Relaxed structures from a DFT study of Si(nPr)(OMe)3 adsorbed on Si(100)-(2×1), with one Cl on each dimer atom

They can include metastable forms and reference structures, such as a clean host or a free molecule. Learned potentials proposed many of the starting structures, and made any amorphous part.

A slab (C6Cl16H48O3Si113), relaxed in r2SCAN+rVV10 with the first 64 atoms held:
186
Lattice="15.3747 0 0 0 15.3747 0 0 0 35" pbc="T T F"
H 1.139 0 5.004
H 2.705 0 5.004
H 4.983 0 5.004
H 6.548 0 5.004
H 8.826 0 5.004
H 10.392 0 5.004
H 12.67 0 5.004
H 14.236 0 5.004
H 1.137 3.844 5
H 2.707 3.844 5
H 4.981 3.844 5
H 6.55 3.844 5
H 8.824 3.844 5
H 10.394 3.844 5
H 12.668 3.844 5
H 14.238 3.844 5
H 1.139 7.687 5.004
H 2.705 7.687 5.004
H 4.983 7.687 5.004
H 6.548 7.687 5.004
H 8.826 7.687 5.004
H 10.392 7.687 5.004
H 12.67 7.687 5.004
H 14.236 7.687 5.004
H 1.137 11.531 5
H 2.707 11.531 5
H 4.981 11.531 5
H 6.55 11.531 5
H 8.824 11.531 5
H 10.394 11.531 5
H 12.668 11.531 5
H 14.238 11.531 5
Si 0 0 5.927
Si 3.844 0 5.927
Si 7.687 0 5.927
Si 11.531 0 5.927
Si 0 3.844 5.927
Si 3.844 3.844 5.927
Si 7.687 3.844 5.927
Si 11.531 3.844 5.927
Si 0 7.687 5.927
Si 3.844 7.687 5.927
Si 7.687 7.687 5.927
Si 11.531 7.687 5.927
Si 0 11.531 5.927
Si 3.844 11.531 5.927
Si 7.687 11.531 5.927
Si 11.531 11.531 5.927
Si 0 1.922 7.286
Si 3.844 1.922 7.286
Si 7.687 1.922 7.286
Si 11.531 1.922 7.286
Si 0 5.766 7.286
Si 3.844 5.766 7.286
Si 7.687 5.766 7.286
Si 11.531 5.766 7.286
Si 0 9.609 7.286
Si 3.844 9.609 7.286
Si 7.687 9.609 7.286
Si 11.531 9.609 7.286
Si 0 13.453 7.286
Si 3.844 13.453 7.286
Si 7.687 13.453 7.286
Si 11.531 13.453 7.286
Si 1.921 1.955 8.643
Si 5.766 1.953 8.644
Si 9.609 1.953 8.644
Si 13.453 1.953 8.644
Si 1.922 5.737 8.645
Si 5.765 5.734 8.644
Si 9.609 5.734 8.643
Si 13.454 5.733 8.643
Si 1.922 9.639 8.643
Si 5.765 9.639 8.643
Si 9.609 9.639 8.643
Si 13.453 9.639 8.643
Si 1.922 13.422 8.643
Si 5.765 13.423 8.643
Si 9.609 13.422 8.643
Si 13.453 13.423 8.643
Si 1.919 0.002 9.921
Si 5.765 0.001 9.924
Si 9.608 0 9.923
Si 13.451 0.001 9.923
Si 1.925 7.689 9.927
Si 5.766 7.686 9.923
Si 9.61 7.686 9.922
Si 13.456 7.685 9.921
Si 1.922 3.845 10.079
Si 5.766 3.844 10.08
Si 9.609 3.843 10.08
Si 13.452 3.843 10.08
Si 1.921 11.53 10.078
Si 5.765 11.531 10.076
Si 9.609 11.531 10.076
Si 13.454 11.531 10.076
Si 3.84 0.004 11.242
Si 7.687 -0.001 11.248
Si 11.53 0 11.246
Si 15.373 0.001 11.246
Si 0.001 7.688 11.247
Si 7.688 7.685 11.243
Si 11.534 7.683 11.241
Si 3.847 7.691 11.251
Si -0.001 3.845 11.477
Si 3.844 3.846 11.477
Si 7.688 3.844 11.479
Si 11.53 3.843 11.479
Si 0 11.53 11.475
Si 3.843 11.529 11.474
Si 7.686 11.53 11.472
Si 11.532 11.53 11.47
Si 3.842 1.831 12.727
Si 7.688 1.828 12.73
Si 11.528 1.827 12.731
Si 15.373 1.829 12.728
Si 0 5.86 12.729
Si 3.846 5.861 12.731
Si 7.689 5.86 12.729
Si 11.53 5.859 12.729
Si 0 9.517 12.729
Si 3.849 9.519 12.736
Si 7.687 9.515 12.718
Si 11.532 9.514 12.714
Si 3.838 13.547 12.716
Si 7.686 13.542 12.726
Si 11.53 13.543 12.722
Si 15.373 13.545 12.726
Si 1.921 1.209 13.94
Si 5.764 1.208 13.938
Si 9.608 1.201 13.946
Si 13.451 1.207 13.942
Si 1.922 6.479 13.941
Si 5.768 6.484 13.943
Si 9.609 6.49 13.94
Si 13.452 6.48 13.941
Si 1.923 8.899 13.942
Si 9.611 8.908 13.929
Si 13.449 8.9 13.938
Si 1.92 14.165 13.938
Si 5.757 14.165 13.927
Si 9.61 14.156 13.939
Si 13.45 14.162 13.939
Si 5.774 8.904 13.951
Cl 9.638 9.648 15.84
Cl 1.922 1.91 15.876
Cl 5.768 1.897 15.88
Cl 9.604 1.891 15.887
Cl 13.45 1.907 15.879
Cl 1.923 5.776 15.877
Cl 5.772 5.78 15.881
Cl 9.606 5.803 15.884
Cl 13.452 5.779 15.877
Cl 1.927 9.599 15.879
Cl 5.824 9.598 15.885
Cl 13.444 9.607 15.873
Cl 9.622 13.429 15.866
Cl 1.917 13.459 15.872
Cl 5.723 13.46 15.861
Cl 13.443 13.455 15.875
H 7.61 15.244 17.71
H 7.514 12.689 17.802
H 7.567 7.999 18.029
O 10.085 11.06 18.48
H 11.51 12.559 18.467
H 9.189 8.427 18.606
H 12.121 10.897 18.554
O 7.727 9.914 18.728
C 8.118 8.548 18.794
H 9.456 13.981 18.816
C 7.716 15.237 18.797
C 11.337 11.572 18.904
C 7.717 12.695 18.879
H 8.244 0.773 19.087
H 6.711 15.277 19.225
Si 8.654 11.146 19.255
C 8.454 13.986 19.257
H 6.733 12.665 19.363
H 7.88 8.129 19.775
H 11.391 11.644 19.993
H 8.606 14.02 20.341
O 9.024 11.015 20.849
H 7.232 10.348 21.679
C 8.027 11.081 21.854
H 7.577 12.078 21.902
H 8.495 10.865 22.814

A slab (C6Cl16H48O3Si113), relaxed in r2SCAN+rVV10 with the first 64 atoms held:
186
Lattice="15.3747 0 0 0 15.3747 0 0 0 35" pbc="T T F"
H 1.139 0 5.004
H 2.705 0 5.004
H 4.983 0 5.004
H 6.548 0 5.004
H 8.826 0 5.004
H 10.392 0 5.004
H 12.67 0 5.004
H 14.236 0 5.004
H 1.137 3.844 5
H 2.707 3.844 5
H 4.981 3.844 5
H 6.55 3.844 5
H 8.824 3.844 5
H 10.394 3.844 5
H 12.668 3.844 5
H 14.238 3.844 5
H 1.139 7.687 5.004
H 2.705 7.687 5.004
H 4.983 7.687 5.004
H 6.548 7.687 5.004
H 8.826 7.687 5.004
H 10.392 7.687 5.004
H 12.67 7.687 5.004
H 14.236 7.687 5.004
H 1.137 11.531 5
H 2.707 11.531 5
H 4.981 11.531 5
H 6.55 11.531 5
H 8.824 11.531 5
H 10.394 11.531 5
H 12.668 11.531 5
H 14.238 11.531 5
Si 0 0 5.927
Si 3.844 0 5.927
Si 7.687 0 5.927
Si 11.531 0 5.927
Si 0 3.844 5.927
Si 3.844 3.844 5.927
Si 7.687 3.844 5.927
Si 11.531 3.844 5.927
Si 0 7.687 5.927
Si 3.844 7.687 5.927
Si 7.687 7.687 5.927
Si 11.531 7.687 5.927
Si 0 11.531 5.927
Si 3.844 11.531 5.927
Si 7.687 11.531 5.927
Si 11.531 11.531 5.927
Si 0 1.922 7.286
Si 3.844 1.922 7.286
Si 7.687 1.922 7.286
Si 11.531 1.922 7.286
Si 0 5.766 7.286
Si 3.844 5.766 7.286
Si 7.687 5.766 7.286
Si 11.531 5.766 7.286
Si 0 9.609 7.286
Si 3.844 9.609 7.286
Si 7.687 9.609 7.286
Si 11.531 9.609 7.286
Si 0 13.453 7.286
Si 3.844 13.453 7.286
Si 7.687 13.453 7.286
Si 11.531 13.453 7.286
Si 1.922 1.952 8.643
Si 5.765 1.952 8.644
Si 9.609 1.952 8.643
Si 13.453 1.951 8.642
Si 1.922 5.735 8.643
Si 5.765 5.735 8.644
Si 9.609 5.735 8.643
Si 13.453 5.735 8.643
Si 1.923 9.64 8.643
Si 5.765 9.641 8.644
Si 9.609 9.641 8.643
Si 13.453 9.641 8.643
Si 1.922 13.422 8.643
Si 5.766 13.423 8.646
Si 9.609 13.422 8.643
Si 13.453 13.421 8.644
Si 1.923 0 9.923
Si 5.766 0.001 9.926
Si 9.608 0 9.923
Si 13.452 -0.001 9.924
Si 1.923 7.688 9.923
Si 5.764 7.689 9.923
Si 9.609 7.688 9.922
Si 13.454 7.689 9.922
Si 1.923 3.843 10.078
Si 5.764 3.842 10.078
Si 9.608 3.843 10.077
Si 13.453 3.842 10.076
Si 1.923 11.531 10.078
Si 5.766 11.531 10.082
Si 9.608 11.531 10.079
Si 13.452 11.531 10.08
Si 0.001 -0.001 11.244
Si 3.843 0.001 11.248
Si 7.688 0.001 11.249
Si 11.529 -0.001 11.245
Si 0.001 7.689 11.244
Si 3.843 7.687 11.248
Si 7.686 7.69 11.243
Si 11.532 7.689 11.243
Si 0 3.842 11.472
Si 3.843 3.843 11.477
Si 7.686 3.84 11.473
Si 11.532 3.839 11.471
Si 0.001 11.532 11.475
Si 3.843 11.532 11.478
Si 7.689 11.531 11.48
Si 11.528 11.531 11.478
Si 0 1.828 12.724
Si 3.842 1.83 12.731
Si 7.691 1.829 12.732
Si 11.527 1.827 12.726
Si 0.002 5.858 12.721
Si 3.843 5.857 12.729
Si 7.685 5.857 12.716
Si 11.531 5.856 12.715
Si 0.001 9.517 12.728
Si 3.843 9.516 12.729
Si 7.69 9.515 12.732
Si 11.527 9.515 12.729
Si 0.001 13.546 12.726
Si 3.843 13.547 12.73
Si 7.689 13.548 12.731
Si 11.527 13.546 12.728
Si 1.918 1.212 13.944
Si 5.766 1.21 13.941
Si 13.451 1.207 13.933
Si 1.92 6.475 13.942
Si 5.768 6.476 13.938
Si 9.608 6.461 13.928
Si 13.453 6.481 13.924
Si 1.921 8.895 13.943
Si 5.766 8.895 13.942
Si 9.61 8.88 13.946
Si 13.451 8.897 13.936
Si 1.921 14.167 13.943
Si 5.766 14.166 13.942
Si 9.609 14.171 13.947
Si 13.452 14.163 13.937
Si 9.611 1.217 13.956
Cl 9.606 5.691 15.834
Cl 1.903 1.918 15.879
Cl 5.763 1.909 15.88
Cl 9.62 1.945 15.877
Cl 13.453 1.907 15.867
Cl 1.91 5.766 15.876
Cl 5.775 5.776 15.876
Cl 13.468 5.788 15.867
Cl 1.919 9.597 15.879
Cl 5.767 9.595 15.878
Cl 9.614 9.559 15.892
Cl 13.447 9.581 15.88
Cl 1.919 13.463 15.878
Cl 5.764 13.463 15.877
Cl 9.611 13.455 15.878
Cl 13.453 13.463 15.873
H 12.184 4.035 17.646
H 7.498 3.796 17.715
H 14.812 3.937 17.75
H 11.653 6.597 18.128
O 9.42 3.926 18.383
H 10.057 7.321 18.395
C 8.032 4.126 18.607
H 12.139 2.639 18.688
C 12.168 3.736 18.7
H 14.713 2.556 18.841
C 14.716 3.649 18.8
H 7.807 5.184 18.779
C 10.953 6.943 18.895
H 0.23 4.002 19.327
C 13.439 4.218 19.409
H 13.479 5.313 19.383
H 11.42 7.762 19.446
H 7.688 3.546 19.467
Si 10.581 4.318 19.461
O 10.615 5.918 19.814
H 13.395 3.949 20.47
O 10.205 3.592 20.869
C 10.629 3.993 22.161
H 10.765 5.075 22.218
H 11.568 3.499 22.426
H 9.866 3.693 22.881

A slab (C6Cl16H48O3Si113), relaxed in r2SCAN+rVV10 with the first 64 atoms held:
186
Lattice="15.3747 0 0 0 15.3747 0 0 0 35" pbc="T T F"
H 1.139 0 5.004
H 2.705 0 5.004
H 4.983 0 5.004
H 6.548 0 5.004
H 8.826 0 5.004
H 10.392 0 5.004
H 12.67 0 5.004
H 14.236 0 5.004
H 1.137 3.844 5
H 2.707 3.844 5
H 4.981 3.844 5
H 6.55 3.844 5
H 8.824 3.844 5
H 10.394 3.844 5
H 12.668 3.844 5
H 14.238 3.844 5
H 1.139 7.687 5.004
H 2.705 7.687 5.004
H 4.983 7.687 5.004
H 6.548 7.687 5.004
H 8.826 7.687 5.004
H 10.392 7.687 5.004
H 12.67 7.687 5.004
H 14.236 7.687 5.004
H 1.137 11.531 5
H 2.707 11.531 5
H 4.981 11.531 5
H 6.55 11.531 5
H 8.824 11.531 5
H 10.394 11.531 5
H 12.668 11.531 5
H 14.238 11.531 5
Si 0 0 5.927
Si 3.844 0 5.927
Si 7.687 0 5.927
Si 11.531 0 5.927
Si 0 3.844 5.927
Si 3.844 3.844 5.927
Si 7.687 3.844 5.927
Si 11.531 3.844 5.927
Si 0 7.687 5.927
Si 3.844 7.687 5.927
Si 7.687 7.687 5.927
Si 11.531 7.687 5.927
Si 0 11.531 5.927
Si 3.844 11.531 5.927
Si 7.687 11.531 5.927
Si 11.531 11.531 5.927
Si 0 1.922 7.286
Si 3.844 1.922 7.286
Si 7.687 1.922 7.286
Si 11.531 1.922 7.286
Si 0 5.766 7.286
Si 3.844 5.766 7.286
Si 7.687 5.766 7.286
Si 11.531 5.766 7.286
Si 0 9.609 7.286
Si 3.844 9.609 7.286
Si 7.687 9.609 7.286
Si 11.531 9.609 7.286
Si 0 13.453 7.286
Si 3.844 13.453 7.286
Si 7.687 13.453 7.286
Si 11.531 13.453 7.286
Si 1.922 1.952 8.645
Si 5.765 1.953 8.643
Si 9.609 1.953 8.643
Si 13.454 1.953 8.643
Si 1.921 5.734 8.644
Si 5.765 5.734 8.643
Si 9.609 5.734 8.642
Si 13.453 5.736 8.643
Si 1.922 9.64 8.644
Si 5.765 9.64 8.644
Si 9.609 9.64 8.643
Si 13.453 9.64 8.644
Si 1.922 13.423 8.643
Si 5.765 13.423 8.643
Si 9.609 13.423 8.642
Si 13.453 13.422 8.643
Si 1.923 -0.001 9.926
Si 5.765 0 9.923
Si 9.609 0.001 9.923
Si 13.455 0.001 9.922
Si 1.921 7.687 9.923
Si 5.765 7.687 9.922
Si 9.61 7.686 9.921
Si 13.454 7.688 9.925
Si 1.923 3.843 10.08
Si 5.764 3.844 10.078
Si 9.608 3.844 10.079
Si 13.455 3.845 10.077
Si 1.921 11.532 10.078
Si 5.765 11.532 10.078
Si 9.61 11.532 10.076
Si 13.453 11.531 10.079
Si 0 -0.001 11.248
Si 7.686 0 11.245
Si 11.533 0.002 11.242
Si 0 7.689 11.248
Si 3.842 7.685 11.244
Si 7.688 7.685 11.242
Si 11.531 7.688 11.246
Si 3.845 15.373 11.249
Si 0 3.845 11.477
Si 3.844 3.843 11.479
Si 7.685 3.844 11.475
Si 11.533 3.845 11.473
Si 0 11.531 11.477
Si 3.843 11.533 11.474
Si 7.689 11.533 11.472
Si 11.53 11.531 11.474
Si 0 1.829 12.729
Si 3.847 1.827 12.731
Si 7.683 1.83 12.726
Si 11.534 1.831 12.723
Si 0 5.86 12.73
Si 3.845 5.859 12.73
Si 7.683 5.858 12.726
Si 11.532 5.858 12.726
Si 0 9.518 12.731
Si 3.843 9.517 12.719
Si 7.686 9.516 12.717
Si 11.529 9.517 12.727
Si 0 13.545 12.73
Si 3.848 13.544 12.731
Si 7.685 13.547 12.726
Si 11.533 13.548 12.721
Si 1.923 1.209 13.941
Si 5.766 1.202 13.947
Si 9.609 1.217 13.931
Si 13.453 1.209 13.941
Si 1.923 6.481 13.942
Si 5.766 6.489 13.942
Si 9.607 6.474 13.934
Si 13.452 6.48 13.942
Si 1.925 8.9 13.94
Si 5.765 8.907 13.932
Si 9.604 8.89 13.931
Si 13.45 8.9 13.942
Si 1.924 14.164 13.941
Si 9.611 14.175 13.927
Si 13.451 14.164 13.942
Si 5.769 14.156 13.955
Cl 5.78 9.627 15.85
Cl 1.921 1.911 15.877
Cl 5.768 1.914 15.88
Cl 9.611 1.915 15.869
Cl 13.451 1.912 15.877
Cl 1.922 5.78 15.879
Cl 5.77 5.799 15.883
Cl 9.607 5.779 15.874
Cl 13.45 5.777 15.877
Cl 1.938 9.608 15.876
Cl 9.598 9.569 15.877
Cl 13.439 9.607 15.878
Cl 5.786 13.427 15.877
Cl 1.923 13.464 15.879
Cl 9.621 13.495 15.87
Cl 13.438 13.457 15.877
H 11.101 11.515 17.602
H 8.476 11.573 17.582
H 3.789 11.781 17.861
H 4.204 10.159 18.457
O 5.707 11.601 18.538
C 4.337 11.231 18.628
C 8.49 11.572 18.678
C 11.041 11.552 18.692
O 6.764 9.217 18.797
H 8.233 7.766 18.853
H 9.761 9.836 18.886
H 8.486 12.63 18.97
H 11.074 12.605 18.986
H 11.931 11.062 19.091
Si 6.92 10.773 19.247
C 9.763 10.888 19.191
H 6.617 7.266 19.388
C 7.345 8.079 19.41
H 3.93 11.488 19.61
H 9.759 10.879 20.287
H 7.62 8.276 20.449
O 6.806 10.765 20.883
H 6.269 12.734 21.31
H 7.976 12.332 21.601
C 6.952 11.949 21.651
H 6.721 11.712 22.69
